Relaxed structures from a DFT study of Te on Si's site at the single Shockley stacking fault (4,2) on (0001) in SiC (P63mc)

They can include metastable forms and reference structures, such as a clean host or a free molecule. Learned potentials proposed many of the starting structures, and made any amorphous part.

A guest at one site (C144Si143Te), relaxed in r2SCAN:
288
Lattice="9.2357 -5.3322 0 0 10.6644 0 -1.5393 -0.8887 30.214" pbc="T T T"
Si 4.617 -2.666 0.003
Si 7.696 -2.666 0.003
Si -0.001 0 0.003
Si 3.078 0 0.002
Si 6.157 0 0.002
Si 1.539 2.666 0.002
Si 4.617 2.666 0.002
Si 7.696 2.666 0.003
Si 0 5.332 0.003
Si 3.078 5.332 0.002
Si 6.156 5.332 0.003
Si 1.539 7.998 0.003
C 4.617 -2.666 1.894
C 7.696 -2.666 1.894
C -0.001 0 1.894
C 3.078 0 1.894
C 6.157 0 1.894
C 1.539 2.666 1.894
C 4.617 2.666 1.894
C 7.696 2.666 1.894
C 0 5.332 1.894
C 3.078 5.332 1.894
C 6.157 5.332 1.894
C 1.539 7.998 1.894
Si 6.157 -3.555 2.52
Si 1.539 -0.889 2.52
Si 4.617 -0.889 2.52
Si 7.696 -0.889 2.52
Si 0 1.777 2.52
Si 3.078 1.777 2.52
Si 6.157 1.777 2.52
Si 1.539 4.443 2.52
Si 4.617 4.443 2.52
Si 7.696 4.443 2.52
Si 0 7.11 2.52
Si 3.078 7.11 2.52
C 6.157 -3.555 4.406
C 1.539 -0.889 4.406
C 4.617 -0.889 4.406
C 7.696 -0.889 4.406
C 0 1.777 4.406
C 3.078 1.777 4.406
C 6.157 1.777 4.406
C 1.539 4.444 4.406
C 4.617 4.443 4.406
C 7.696 4.443 4.406
C 0 7.11 4.406
C 3.078 7.11 4.406
Si 7.696 -4.444 5.034
Si 3.078 -1.777 5.034
Si 6.157 -1.777 5.034
Si 1.539 0.889 5.034
Si 4.617 0.888 5.034
Si 7.696 0.889 5.034
Si 0 3.555 5.034
Si 3.078 3.555 5.034
Si 6.157 3.555 5.034
Si 1.539 6.221 5.034
Si 4.617 6.221 5.034
Si -0.001 8.887 5.034
C 7.696 -4.444 6.92
C 3.078 -1.777 6.92
C 6.157 -1.778 6.92
C 1.539 0.889 6.92
C 4.617 0.888 6.92
C 7.696 0.889 6.92
C 0 3.555 6.92
C 3.078 3.555 6.92
C 6.156 3.555 6.92
C 1.539 6.221 6.92
C 4.617 6.221 6.92
C -0.001 8.887 6.92
Si 4.617 -2.666 7.552
Si 7.697 -2.666 7.551
Si 0 0 7.553
Si 3.078 0 7.553
Si 6.157 0 7.552
Si 1.539 2.665 7.553
Si 4.617 2.666 7.551
Si 7.696 2.666 7.552
Si -0.001 5.332 7.552
Si 3.078 5.332 7.552
Si 6.156 5.332 7.552
Si 1.539 7.999 7.551
C 4.618 -2.666 9.444
C 7.698 -2.667 9.443
C 0.001 0.001 9.445
C 3.077 0.001 9.445
C 6.157 0 9.444
C 1.539 2.665 9.445
C 4.616 2.665 9.443
C 7.695 2.666 9.444
C 0 5.333 9.444
C 3.078 5.333 9.444
C 6.156 5.332 9.444
C 1.539 8 9.443
Si 7.696 -4.444 10.069
Si 3.079 -1.776 10.069
Si 6.159 -1.779 10.067
Si 1.539 0.889 10.075
Si 4.617 0.888 10.069
Si 7.696 0.889 10.071
Si 0.001 3.555 10.069
Si 3.077 3.555 10.069
Si 6.154 3.553 10.067
Si 1.539 6.224 10.067
Si 4.617 6.221 10.071
Si -0.001 8.888 10.069
C 7.696 -4.447 11.956
C 3.081 -1.776 11.956
C 6.163 -1.781 11.952
C 1.539 0.889 11.966
C 4.617 0.886 11.956
C 7.696 0.889 11.959
C 0.002 3.556 11.956
C 3.075 3.556 11.956
C 6.15 3.551 11.952
C 1.539 6.228 11.952
C 4.617 6.221 11.959
C -0.003 8.889 11.956
Si 6.16 -3.556 12.584
Si 1.539 -0.895 12.587
Si 4.626 -0.893 12.576
Si 7.699 -0.891 12.584
Si -0.006 1.78 12.587
Si 3.083 1.78 12.587
Si 6.153 1.776 12.584
Si 4.614 4.441 12.584
Si 7.688 4.439 12.576
Si 1.539 4.453 12.576
Si 0 7.113 12.584
Si 3.078 7.113 12.584
C 6.159 -3.559 14.474
C 1.539 -0.903 14.48
C 4.634 -0.898 14.457
C 7.701 -0.889 14.474
C -0.013 1.785 14.48
C 3.091 1.785 14.48
C 6.154 1.773 14.474
C 4.612 4.444 14.474
C 7.68 4.434 14.456
C 1.539 4.462 14.457
C -0.003 7.114 14.474
C 3.081 7.114 14.474
Si 4.624 -2.672 15.095
Si 7.691 -2.663 15.098
Si -0.013 -0.007 15.077
Si 3.091 -0.008 15.077
Si 6.165 -0.003 15.095
Si 1.539 2.681 15.077
Si 4.622 2.669 15.098
Si 7.689 2.66 15.095
Si -0.002 5.341 15.095
Si 3.08 5.341 15.095
Si 6.148 5.329 15.095
Si 1.539 7.993 15.098
C 4.647 -2.695 16.986
C 7.704 -2.671 16.998
C -0.252 -0.145 16.979
C 3.331 -0.147 16.979
C 6.197 -0.012 16.986
C 7.666 2.638 16.986
C 4.608 2.661 16.998
C 1.538 2.958 16.979
C 6.117 5.32 16.986
C -0.011 5.373 16.986
C 3.088 5.373 16.986
C 1.539 8.008 16.998
Te 1.539 0.889 17.274
Si 7.612 -4.449 17.645
Si 3.125 -1.848 17.645
Si 6.159 -1.78 17.623
Si 4.701 0.883 17.645
Si 7.696 0.889 17.616
Si -0.039 3.63 17.645
Si 3.115 3.63 17.645
Si 6.153 3.553 17.623
Si 1.538 6.224 17.623
Si 4.618 6.221 17.616
Si -0.047 8.817 17.645
C 7.684 -4.44 19.527
C 3.08 -1.79 19.527
C 6.154 -1.776 19.521
C 1.539 0.889 19.535
C 4.629 0.892 19.527
C 7.696 0.889 19.519
C -0.01 3.563 19.527
C 3.087 3.563 19.527
C 6.159 3.556 19.521
C 1.539 6.218 19.521
C 4.617 6.221 19.519
C -0.003 8.875 19.527
Si -0.012 -0.007 20.137
Si 3.09 -0.007 20.137
Si 1.539 2.679 20.137
Si 4.622 -2.671 20.152
Si 7.69 -2.663 20.152
Si 6.163 -0.002 20.152
Si 4.623 2.669 20.152
Si 7.691 2.661 20.152
Si -0.002 5.339 20.152
Si 3.08 5.339 20.152
Si 6.15 5.33 20.152
Si 1.539 7.992 20.152
C 4.619 -2.668 22.037
C 7.695 -2.666 22.037
C -0.001 0 22.027
C 3.079 0 22.027
C 6.159 -0.001 22.037
C 1.539 2.667 22.027
C 4.618 2.667 22.037
C 7.694 2.665 22.037
C -0.001 5.334 22.037
C 3.078 5.334 22.037
C 6.155 5.331 22.037
C 1.539 7.997 22.037
Si 6.157 -3.556 22.67
Si 1.539 -0.889 22.662
Si 4.618 -0.889 22.666
Si 7.697 -0.889 22.67
Si 0 1.777 22.662
Si 3.078 1.777 22.662
Si 6.156 1.777 22.67
Si 1.539 4.445 22.666
Si 4.617 4.444 22.67
Si 7.695 4.443 22.666
Si -0.001 7.11 22.67
Si 3.079 7.11 22.67
C 6.157 -3.555 24.561
C 1.539 -0.888 24.556
C 4.617 -0.889 24.558
C 7.696 -0.889 24.561
C 0 1.777 24.555
C 3.078 1.777 24.555
C 6.156 1.777 24.561
C 1.539 4.443 24.558
C 4.617 4.443 24.561
C 7.696 4.444 24.558
C -0.001 7.11 24.561
C 3.078 7.11 24.561
Si 4.617 -2.666 25.185
Si 7.697 -2.667 25.184
Si 0 0 25.183
Si 3.078 0 25.183
Si 6.156 0 25.185
Si 1.539 2.666 25.183
Si 4.617 2.666 25.184
Si 7.696 2.666 25.185
Si 0 5.332 25.185
Si 3.078 5.332 25.185
Si 6.157 5.332 25.185
Si 1.539 7.999 25.184
C 4.618 -2.666 27.071
C 7.696 -2.667 27.071
C 0 0 27.07
C 3.078 0 27.07
C 6.157 0 27.071
C 1.539 2.666 27.07
C 4.617 2.666 27.071
C 7.696 2.666 27.071
C 0 5.332 27.071
C 3.078 5.332 27.071
C 6.157 5.332 27.071
C 1.539 7.999 27.071
Si 7.696 -4.444 27.698
Si 3.078 -1.777 27.698
Si 6.157 -1.778 27.698
Si 1.539 0.889 27.698
Si 4.617 0.888 27.698
Si 7.696 0.889 27.698
Si 0 3.555 27.698
Si 3.078 3.555 27.698
Si 6.156 3.555 27.698
Si 1.539 6.221 27.698
Si 4.617 6.221 27.698
Si -0.001 8.887 27.698
C 7.696 -4.444 29.584
C 3.078 -1.777 29.584
C 6.157 -1.778 29.584
C 1.539 0.889 29.584
C 4.617 0.889 29.584
C 7.696 0.889 29.584
C 0 3.555 29.584
C 3.078 3.555 29.584
C 6.156 3.555 29.585
C 1.539 6.221 29.584
C 4.617 6.221 29.584
C 0 8.887 29.584

A guest at one site (C144Si143Te), relaxed in r2SCAN:
288
Lattice="9.2357 -5.3322 0 0 10.6644 0 -1.5393 -0.8887 30.214" pbc="T T T"
C 4.623 -2.664 1.888
C 7.702 -2.663 1.887
C 0.004 0.002 1.889
C 3.083 0.002 1.889
C 6.162 0.003 1.889
C 1.544 2.668 1.889
C 4.622 2.668 1.889
C 7.701 2.669 1.888
C 0.005 5.335 1.888
C 3.083 5.334 1.889
C 6.162 5.334 1.888
C 1.544 8.001 1.887
Si 6.163 -3.552 2.509
Si 1.544 -0.886 2.511
Si 4.623 -0.886 2.511
Si 7.702 -0.886 2.51
Si 0.005 1.78 2.511
Si 3.083 1.78 2.512
Si 6.162 1.78 2.511
Si 1.544 4.446 2.511
Si 4.623 4.446 2.511
Si 7.701 4.446 2.512
Si 0.005 7.113 2.509
Si 3.084 7.112 2.51
C 6.167 -3.552 4.394
C 1.546 -0.885 4.398
C 4.625 -0.886 4.398
C 7.704 -0.884 4.396
C 0.007 1.781 4.398
C 3.086 1.781 4.399
C 6.164 1.782 4.398
C 1.546 4.448 4.398
C 4.625 4.447 4.398
C 7.703 4.447 4.399
C 0.008 7.116 4.394
C 3.086 7.113 4.396
Si 7.704 -4.44 5.024
Si 3.086 -1.775 5.023
Si 6.166 -1.776 5.02
Si 1.546 0.892 5.021
Si 4.626 0.892 5.023
Si 7.707 0.895 5.019
Si 0.006 3.559 5.023
Si 3.086 3.56 5.023
Si 6.165 3.559 5.025
Si 1.545 6.227 5.02
Si 4.628 6.227 5.019
Si 0.007 8.892 5.024
C 7.706 -4.44 6.913
C 3.087 -1.774 6.91
C 6.169 -1.777 6.904
C 1.547 0.893 6.907
C 4.63 0.891 6.911
C 7.713 0.896 6.902
C 0.007 3.56 6.91
C 3.087 3.564 6.911
C 6.166 3.56 6.913
C 1.546 6.231 6.904
C 4.633 6.231 6.902
C 0.008 8.893 6.913
Si 4.629 -2.659 7.541
Si 7.706 -2.664 7.544
Si 0.009 0.005 7.544
Si 3.084 0.002 7.534
Si 6.182 -0.001 7.523
Si 1.544 2.67 7.534
Si 4.628 2.672 7.538
Si 7.707 2.67 7.544
Si 0.012 5.338 7.541
Si 6.166 5.339 7.544
Si 3.09 5.354 7.523
Si 1.547 8.005 7.544
C 4.631 -2.655 9.436
C 7.709 -2.666 9.438
C 0.012 0.007 9.441
C 3.085 0 9.427
C 6.199 -0.008 9.403
C 1.542 2.671 9.427
C 4.62 2.667 9.44
C 7.706 2.67 9.438
C 0.016 5.338 9.436
C 6.166 5.339 9.438
C 3.093 5.372 9.403
C 1.546 8.009 9.438
Si 4.653 0.854 9.987
Si 3.066 3.602 9.987
Si 7.707 -4.442 10.069
Si 3.088 -1.774 10.065
Si 6.174 -1.777 10.063
Si 1.554 0.897 10.055
Si 7.715 0.893 10.064
Si 0.008 3.561 10.065
Si 6.167 3.561 10.062
Si 1.548 6.235 10.063
Si 4.631 6.235 10.064
Si 0.007 8.895 10.07
C 4.792 0.709 11.827
C 3.011 3.795 11.828
C 6.161 3.557 11.943
C 7.707 -4.448 11.959
C 3.08 -1.783 11.955
C 6.189 -1.806 11.956
C 1.523 0.879 11.952
C 7.722 0.89 11.957
C -0.004 3.558 11.955
C 4.632 6.242 11.957
C 1.531 6.263 11.956
C 0.001 8.899 11.959
Si 6.176 -3.563 12.59
Si 4.644 -0.971 12.577
Si 1.546 -0.9 12.599
Si 7.698 -0.889 12.591
Si -0.006 1.789 12.599
Si 6.184 1.781 12.591
Si 7.699 4.445 12.585
Si 1.481 4.507 12.577
Si 4.634 4.465 12.591
Si 0.002 7.13 12.59
Si 3.079 7.111 12.591
Te 3.344 1.931 12.7
C 6.147 -3.562 14.48
C 1.524 -0.905 14.487
C 4.603 -0.895 14.477
C 7.686 -0.896 14.48
C -0.021 1.772 14.487
C 6.15 1.757 14.485
C 1.527 4.434 14.477
C 4.597 4.447 14.485
C 7.682 4.435 14.479
C -0.011 7.104 14.48
C 3.068 7.104 14.48
C 2.995 1.729 14.753
Si 4.607 -2.681 15.112
Si 7.677 -2.67 15.11
Si -0.012 -0.007 15.112
Si 6.151 -0.01 15.114
Si 4.623 2.669 15.126
Si 7.686 2.655 15.113
Si -0.018 5.33 15.112
Si 3.067 5.331 15.114
Si 6.143 5.328 15.113
Si 1.527 7.984 15.11
Si 3.048 -0.065 15.177
Si 1.467 2.672 15.177
C 4.607 -2.677 17
C 7.684 -2.67 17.001
C -0.009 -0.005 17
C 3.073 -0.03 17.044
C 6.145 -0.008 17.002
C 1.51 2.676 17.044
C 4.616 2.665 17.02
C 7.686 2.663 17.001
C -0.014 5.328 17
C 3.065 5.325 17.002
C 6.149 5.324 17.001
C 1.53 7.989 17.001
Si 7.686 -4.449 17.633
Si 6.143 -1.784 17.634
Si 1.528 0.882 17.642
Si 4.611 0.881 17.643
Si 7.684 0.886 17.63
Si 3.068 3.553 17.643
Si 6.151 3.551 17.642
Si 1.526 6.212 17.634
Si 4.609 6.211 17.63
Si -0.009 8.881 17.633
Si 3.071 -1.8 17.654
Si -0.024 3.559 17.654
C 7.688 -4.447 19.527
C 3.069 -1.792 19.54
C 6.146 -1.783 19.528
C 1.529 0.883 19.533
C 4.61 0.883 19.534
C 7.686 0.885 19.526
C -0.017 3.554 19.54
C 3.07 3.55 19.534
C 6.152 3.551 19.533
C 1.529 6.214 19.528
C 4.61 6.214 19.526
C -0.007 8.882 19.527
Si 4.61 -2.675 20.155
Si 7.684 -2.671 20.156
Si -0.009 -0.005 20.152
Si 3.07 -0.008 20.154
Si 6.149 -0.005 20.152
Si 1.529 2.662 20.154
Si 4.611 2.662 20.154
Si 7.689 2.662 20.152
Si -0.012 5.33 20.155
Si 3.07 5.327 20.152
Si 6.15 5.328 20.152
Si 1.529 7.99 20.156
C 4.612 -2.671 22.041
C 7.688 -2.671 22.041
C -0.007 -0.004 22.038
C 3.072 -0.005 22.039
C 6.151 -0.004 22.039
C 1.532 2.662 22.039
C 4.612 2.662 22.04
C 7.691 2.662 22.039
C -0.007 5.33 22.041
C 3.072 5.329 22.039
C 6.151 5.329 22.039
C 1.531 7.993 22.041
Si 6.151 -3.559 22.671
Si 1.533 -0.893 22.669
Si 4.612 -0.893 22.669
Si 7.69 -0.893 22.67
Si -0.006 1.773 22.669
Si 3.073 1.774 22.668
Si 6.151 1.774 22.669
Si 1.533 4.44 22.669
Si 4.612 4.44 22.669
Si 7.69 4.44 22.668
Si -0.007 7.106 22.671
Si 3.072 7.106 22.67
C 6.153 -3.558 24.562
C 1.535 -0.891 24.561
C 4.614 -0.891 24.561
C 7.693 -0.891 24.561
C -0.004 1.775 24.561
C 3.075 1.775 24.561
C 6.154 1.775 24.561
C 1.536 4.441 24.561
C 4.614 4.441 24.561
C 7.692 4.441 24.561
C -0.004 7.107 24.562
C 3.075 7.107 24.561
Si 4.614 -2.668 25.184
Si 7.693 -2.668 25.184
Si -0.003 -0.002 25.183
Si 3.075 -0.002 25.183
Si 6.154 -0.002 25.184
Si 1.536 2.664 25.183
Si 4.615 2.664 25.183
Si 7.693 2.664 25.184
Si -0.003 5.33 25.184
Si 3.075 5.33 25.184
Si 6.154 5.33 25.184
Si 1.536 7.996 25.184
C 4.617 -2.667 27.07
C 7.695 -2.667 27.07
C -0.001 -0.001 27.07
C 3.078 -0.001 27.07
C 6.156 -0.001 27.07
C 1.538 2.665 27.07
C 4.617 2.665 27.07
C 7.695 2.665 27.07
C -0.001 5.331 27.07
C 3.078 5.331 27.07
C 6.156 5.331 27.07
C 1.538 7.998 27.07
Si 7.696 -4.444 27.695
Si 3.078 -1.778 27.695
Si 6.157 -1.778 27.695
Si 1.539 0.888 27.695
Si 4.617 0.888 27.695
Si 7.696 0.888 27.695
Si 0 3.554 27.695
Si 3.078 3.554 27.695
Si 6.157 3.554 27.695
Si 1.539 6.22 27.695
Si 4.617 6.22 27.695
Si -0.001 8.887 27.695
C 7.698 -4.443 29.581
C 3.08 -1.776 29.581
C 6.159 -1.776 29.581
C 1.541 0.889 29.581
C 4.619 0.89 29.581
C 7.698 0.89 29.581
C 0.002 3.555 29.581
C 3.08 3.555 29.581
C 6.159 3.556 29.581
C 1.541 6.222 29.581
C 4.62 6.222 29.581
C 0.002 8.888 29.581
Si 3.081 -3.554 30.21
Si 6.16 -3.554 30.21
Si -1.537 -0.888 30.211
Si 1.541 -0.888 30.211
Si 4.62 -0.888 30.21
Si 0.002 1.778 30.211
Si 3.081 1.778 30.21
Si 6.159 1.779 30.21
Si -1.537 4.445 30.21
Si 1.542 4.444 30.21
Si 4.62 4.444 30.21
Si 0.002 7.111 30.21

A guest at one site (C144Si143Te), relaxed in r2SCAN:
288
Lattice="9.2357 -5.3322 0 0 10.6644 0 -1.5393 -0.8887 30.214" pbc="T T T"
Si 4.618 -2.665 -0.003
Si 7.696 -2.665 -0.003
Si 0 0.001 -0.003
Si 3.078 0.001 -0.002
Si 6.157 0.001 -0.003
Si 1.539 2.667 -0.002
Si 4.618 2.667 -0.002
Si 7.696 2.667 -0.003
Si 0 5.333 -0.003
Si 3.078 5.333 -0.003
Si 6.157 5.333 -0.003
Si 1.539 7.999 -0.003
C 4.619 -2.664 1.891
C 7.698 -2.664 1.891
C 0.002 0.002 1.891
C 3.08 0.002 1.892
C 6.159 0.002 1.891
C 1.541 2.668 1.892
C 4.619 2.668 1.891
C 7.698 2.668 1.891
C 0.002 5.334 1.891
C 3.08 5.334 1.891
C 6.159 5.334 1.891
C 1.541 8.001 1.891
Si 6.159 -3.553 2.512
Si 1.541 -0.887 2.514
Si 4.62 -0.887 2.513
Si 7.699 -0.887 2.513
Si 0.002 1.78 2.514
Si 3.08 1.78 2.514
Si 6.159 1.779 2.513
Si 1.541 4.446 2.513
Si 4.62 4.446 2.513
Si 7.698 4.446 2.513
Si 0.002 7.112 2.512
Si 3.08 7.112 2.513
C 6.161 -3.552 4.399
C 1.543 -0.886 4.402
C 4.622 -0.886 4.402
C 7.701 -0.886 4.401
C 0.004 1.781 4.402
C 3.082 1.781 4.404
C 6.161 1.781 4.402
C 1.543 4.447 4.402
C 4.622 4.447 4.402
C 7.7 4.447 4.401
C 0.004 7.113 4.399
C 3.082 7.113 4.401
Si 7.699 -4.44 5.025
Si 3.083 -1.774 5.026
Si 6.162 -1.776 5.024
Si 1.543 0.892 5.026
Si 4.623 0.892 5.025
Si 7.702 0.892 5.024
Si 0.004 3.558 5.026
Si 3.083 3.559 5.025
Si 6.162 3.559 5.026
Si 1.542 6.226 5.024
Si 4.623 6.226 5.024
Si 0.004 8.889 5.025
C 7.699 -4.439 6.913
C 3.084 -1.773 6.916
C 6.165 -1.776 6.912
C 1.543 0.892 6.918
C 4.626 0.892 6.917
C 7.706 0.893 6.912
C 0.006 3.559 6.916
C 3.084 3.562 6.917
C 6.164 3.56 6.915
C 1.543 6.228 6.912
C 4.625 6.228 6.912
C 0.005 8.889 6.913
Si 4.626 -2.66 7.548
Si 7.703 -2.663 7.548
Si -0.002 0 7.538
Si 3.085 0.003 7.541
Si 6.173 0 7.536
Si 1.544 2.672 7.541
Si 4.628 2.673 7.538
Si 7.703 2.669 7.547
Si 0.008 5.338 7.548
Si 3.085 5.348 7.536
Si 6.162 5.338 7.547
Si 1.544 8.004 7.548
C 4.629 -2.655 9.442
C 7.708 -2.663 9.442
C -0.008 -0.003 9.431
C 3.088 0.007 9.445
C 6.184 -0.003 9.427
C 1.549 2.672 9.445
C 4.63 2.674 9.44
C 7.704 2.669 9.441
C 0.014 5.338 9.442
C 6.162 5.339 9.441
C 3.089 5.358 9.427
C 1.547 8.009 9.442
Si 1.523 0.88 10.013
Si 4.652 0.884 10.007
Si 3.09 3.588 10.007
Si 7.696 -4.439 10.072
Si 3.088 -1.776 10.073
Si 6.171 -1.776 10.07
Si 7.713 0.893 10.07
Si 0.005 3.563 10.073
Si 6.172 3.565 10.071
Si 1.546 6.234 10.07
Si 4.629 6.235 10.07
Si 0.003 8.886 10.072
C 1.397 0.808 11.913
C 4.768 0.823 11.901
C 3.096 3.72 11.901
C 7.681 -4.445 11.958
C 3.085 -1.769 11.96
C 6.18 -1.781 11.956
C 7.723 0.886 11.957
C 0.01 3.558 11.96
C 6.166 3.561 11.957
C 1.547 6.244 11.956
C 4.628 6.247 11.957
C -0.009 8.876 11.958
Si 6.162 -3.548 12.597
Si 1.522 -0.953 12.608
Si 4.644 -0.945 12.603
Si 7.704 -0.885 12.598
Si -0.065 1.796 12.608
Te 3.083 1.781 12.6
Si 6.231 1.8 12.604
Si 7.703 4.448 12.597
Si 1.502 4.496 12.603
Si 4.673 4.498 12.604
Si 0.007 7.112 12.597
Si 3.085 7.116 12.598
C 6.156 -3.552 14.481
C 1.536 -0.891 14.485
C 4.62 -0.887 14.482
C 7.697 -0.887 14.481
C -0.005 1.777 14.485
C 6.16 1.777 14.481
C 1.541 4.446 14.482
C 4.618 4.447 14.481
C 7.696 4.445 14.481
C 0.001 7.109 14.481
C 3.079 7.111 14.481
C 3.072 1.775 14.652
Si 4.618 -2.674 15.114
Si 7.685 -2.662 15.114
Si -0.006 -0.002 15.116
Si 6.161 -0.001 15.114
Si 4.663 2.693 15.15
Si 7.703 2.669 15.113
Si -0.008 5.338 15.114
Si 3.079 5.338 15.114
Si 6.162 5.339 15.113
Si 1.536 7.988 15.114
Si 3.075 -0.056 15.154
Si 1.488 2.692 15.154
C 4.611 -2.67 17
C 7.688 -2.667 17
C -0.007 -0.003 17
C 3.072 -0.012 17.02
C 6.15 -0.002 16.999
C 1.525 2.668 17.02
C 4.617 2.667 17.017
C 7.691 2.665 16.999
C -0.008 5.33 17
C 3.072 5.329 16.999
C 6.152 5.33 16.999
C 1.534 7.993 17
Si 7.69 -4.445 17.63
Si 3.072 -1.791 17.641
Si 6.149 -1.78 17.63
Si 1.527 0.883 17.637
Si 4.615 0.882 17.636
Si 7.689 0.887 17.629
Si -0.016 3.557 17.641
Si 3.071 3.557 17.636
Si 6.159 3.557 17.639
Si 1.532 6.217 17.63
Si 4.612 6.217 17.629
Si -0.006 8.884 17.63
C 7.687 -4.447 19.524
C 3.069 -1.785 19.53
C 6.147 -1.782 19.524
C 1.53 0.884 19.528
C 4.609 0.884 19.527
C 7.687 0.885 19.524
C -0.012 3.552 19.53
C 3.069 3.551 19.527
C 6.15 3.552 19.529
C 1.53 6.216 19.524
C 4.609 6.216 19.524
C -0.008 8.882 19.524
Si 4.61 -2.672 20.15
Si 7.686 -2.67 20.15
Si -0.009 -0.004 20.149
Si 3.07 -0.005 20.15
Si 6.149 -0.004 20.149
Si 1.529 2.663 20.15
Si 4.61 2.663 20.15
Si 7.689 2.662 20.149
Si -0.01 5.33 20.15
Si 3.07 5.329 20.149
Si 6.149 5.33 20.149
Si 1.53 7.993 20.15
C 4.612 -2.669 22.037
C 7.689 -2.669 22.037
C -0.007 -0.003 22.036
C 3.072 -0.003 22.037
C 6.151 -0.003 22.036
C 1.533 2.664 22.037
C 4.612 2.664 22.036
C 7.69 2.663 22.036
C -0.007 5.33 22.037
C 3.072 5.33 22.036
C 6.151 5.33 22.036
C 1.532 7.995 22.037
Si 6.151 -3.557 22.667
Si 1.533 -0.891 22.666
Si 4.612 -0.891 22.666
Si 7.69 -0.891 22.666
Si -0.006 1.775 22.666
Si 3.072 1.775 22.666
Si 6.151 1.775 22.666
Si 1.533 4.441 22.666
Si 4.612 4.441 22.666
Si 7.69 4.441 22.666
Si -0.006 7.107 22.667
Si 3.072 7.107 22.666
C 6.153 -3.556 24.56
C 1.535 -0.89 24.559
C 4.614 -0.89 24.559
C 7.692 -0.89 24.56
C -0.004 1.776 24.559
C 3.074 1.776 24.559
C 6.153 1.776 24.559
C 1.535 4.442 24.559
C 4.614 4.442 24.559
C 7.692 4.442 24.559
C -0.004 7.108 24.56
C 3.074 7.108 24.56
Si 4.614 -2.667 25.182
Si 7.692 -2.667 25.182
Si -0.004 -0.001 25.182
Si 3.075 -0.001 25.182
Si 6.153 -0.001 25.182
Si 1.535 2.665 25.182
Si 4.614 2.665 25.182
Si 7.692 2.665 25.182
Si -0.004 5.331 25.182
Si 3.075 5.331 25.182
Si 6.153 5.331 25.182
Si 1.535 7.997 25.182
C 4.615 -2.666 27.07
C 7.694 -2.666 27.07
C -0.002 0 27.07
C 3.076 0 27.07
C 6.155 0 27.07
C 1.537 2.666 27.07
C 4.615 2.666 27.07
C 7.694 2.666 27.07
C -0.002 5.332 27.07
C 3.076 5.332 27.07
C 6.155 5.332 27.07
C 1.537 7.998 27.07
Si 7.694 -4.444 27.694
Si 3.076 -1.777 27.694
Si 6.155 -1.778 27.694
Si 1.537 0.889 27.694
Si 4.616 0.889 27.694
Si 7.694 0.889 27.694
Si -0.002 3.555 27.694
Si 3.076 3.555 27.694
Si 6.155 3.555 27.694
Si 1.537 6.221 27.694
Si 4.616 6.221 27.694
Si -0.002 8.887 27.694
C 7.696 -4.443 29.582
C 3.078 -1.776 29.582
C 6.157 -1.777 29.582
C 1.539 0.889 29.583
C 4.617 0.889 29.582
C 7.696 0.89 29.582
C 0 3.556 29.582
C 3.078 3.556 29.582
C 6.157 3.556 29.582
C 1.539 6.222 29.582
C 4.617 6.222 29.582
C 0 8.888 29.582
